Relaxed structures from a DFT study of interstitial Si in SiO2 (P3221)

They can include metastable forms, forms that only their symmetry keeps from distorting, and reference structures, such as a clean host or a free molecule. Many lattices were held, and may come from another functional. Learned potentials proposed many of the starting structures, and made any amorphous part.

A supercell with the defect (96 O and 49 Si atoms, charge +3, net moment 1 μB), relaxed in HSE06:
145
Lattice="-12.2981 4.2602 0 -2.4596 -12.7805 0 7.3788 4.2602 10.8321" pbc="T T T"
Si -11.054 -2.017 0.008
Si -6.018 -2.005 0
Si -1.207 -2.02 0.001
O -2.183 -6.187 0.379
O -12.057 2.738 0.475
O -4.606 -10.313 0.577
O -11.975 -5.987 0.616
O -7.051 -6.047 0.616
O -4.525 -1.921 0.65
O -9.605 -1.724 0.709
O -7.15 2.448 0.795
O -9.639 1.671 1.016
O -2.138 -11.018 1.144
O -9.51 -6.795 1.12
O -4.607 -6.821 1.128
O -4.613 1.784 1.132
O -12.042 -2.424 1.216
O -7.046 -2.286 1.249
O -1.985 -2.658 1.463
Si -11.053 2.151 1.592
Si -10.96 -6.514 1.747
Si -1.279 -6.503 1.671
Si -3.602 -10.755 1.761
Si -6.056 -6.553 1.778
Si -8.55 -2.264 1.768
Si -6.015 2.043 1.847
Si -3.639 -2.259 1.93
O 0.441 -3.441 2.143
O -11.498 -7.885 2.4
O -6.588 -7.898 2.481
O -1.72 -7.788 2.498
O -1.648 0.652 2.451
O -1.437 -5.173 2.615
O -8.974 -3.559 2.566
O -4.035 -3.638 2.615
O -6.455 0.626 2.574
Si -1.086 -3.637 2.659
O -3.569 -9.612 2.892
O -10.858 -5.392 2.899
O -5.976 -5.389 2.896
O 1.4 -1.14 2.853
O -8.568 -0.964 2.991
O -3.534 -1.048 2.951
O -5.961 3.113 3.034
Si -9.979 4.271 3.532
Si -2.649 -8.504 3.605
Si -9.971 -4.294 3.636
Si -9.896 0.08 3.566
Si -2.597 0.104 3.626
Si -7.504 -8.492 3.664
Si -5.08 -4.322 3.669
Si -7.296 -0.047 3.705
O -1.343 -2.983 4.07
O 1.37 1.077 4.239
O -8.484 -7.381 4.289
O -3.608 -7.421 4.303
O -10.951 -3.172 4.255
O -6.023 -3.15 4.255
O -8.547 0.94 4.327
O -3.551 1.228 4.25
O 1.457 -4.887 4.619
O -9.023 3.537 4.626
O -1.691 -9.181 4.71
O -9.068 -4.898 4.814
O -1.701 -0.535 4.807
O -4.225 -4.942 4.866
O -6.612 -0.759 4.91
O -4.129 3.699 4.853
Si -1.212 -1.97 5.345
Si 1.462 -6.345 5.429
Si 1.291 2.234 5.37
Si -8.549 -6.279 5.464
Si -3.673 -6.328 5.481
Si -6.018 -2.162 5.526
Si -8.551 2.292 5.474
Si -3.596 2.309 5.46
O 0.313 -1.898 5.856
O -7.051 2.366 5.97
O 2.766 2.476 5.971
O -7.094 -6.008 6.092
O -2.215 -6.032 6.079
O -9.394 -2.118 6.116
O -4.558 -1.829 6.076
O -2.145 2.53 6.108
O 0.295 -6.486 6.485
O 0.312 1.725 6.544
O -4.656 -6.843 6.648
O -2.108 -2.522 6.555
O 2.723 -2.476 6.57
O -4.604 1.75 6.597
O -7.103 6.003 6.624
O -6.956 -2.719 6.698
Si -1.151 -6.456 7.2
Si 1.217 -2.26 7.153
Si -6.069 1.945 7.218
Si -1.114 2.01 7.236
Si 3.706 1.999 7.189
Si -6.106 -6.518 7.262
Si -8.418 -2.504 7.344
Si -3.544 -2.296 7.254
O -1.521 -7.897 7.824
O 0.762 -3.646 7.812
O -6.621 0.576 7.842
O 3.149 0.638 7.848
O -4.06 -3.674 7.894
O -1.66 0.654 7.907
O -4.249 4.923 7.918
O -8.928 -3.836 8.093
O 1.224 -1.081 8.246
O -6.09 3.109 8.334
O 3.709 3.149 8.324
O 3.893 -5.543 8.378
O -5.99 -5.395 8.411
O -1.115 -5.383 8.401
O -3.479 -1.159 8.39
O -0.948 3.123 8.394
Si -5.035 -4.262 9.036
Si -0.161 -4.236 9.002
Si -7.55 -0.074 8.999
Si 2.207 -0.028 8.977
Si -5.154 4.22 9.028
Si 0.01 4.265 8.989
Si 2.184 -8.575 9.081
Si -2.581 0.001 9.052
O 1.317 -7.336 9.609
O 3.688 -3.256 9.554
O -1.082 -3.068 9.607
O -0.929 5.398 9.648
O -5.964 -3.108 9.663
O -3.554 1.104 9.723
O 1.309 1.075 9.75
O -6.112 5.298 9.795
O 3.144 -0.741 10.075
O -4.116 -4.897 10.211
O 0.776 -4.837 10.174
O -6.597 -0.604 10.187
O -1.645 -0.579 10.235
O -4.188 3.605 10.163
O 0.958 3.653 10.161
O 5.29 3.472 10.39
Si 3.677 -2.125 10.698
Si 1.302 -6.227 10.789
Si -6.054 -1.984 10.818
Si -1.131 -1.996 10.808
Si -1.127 6.492 10.798
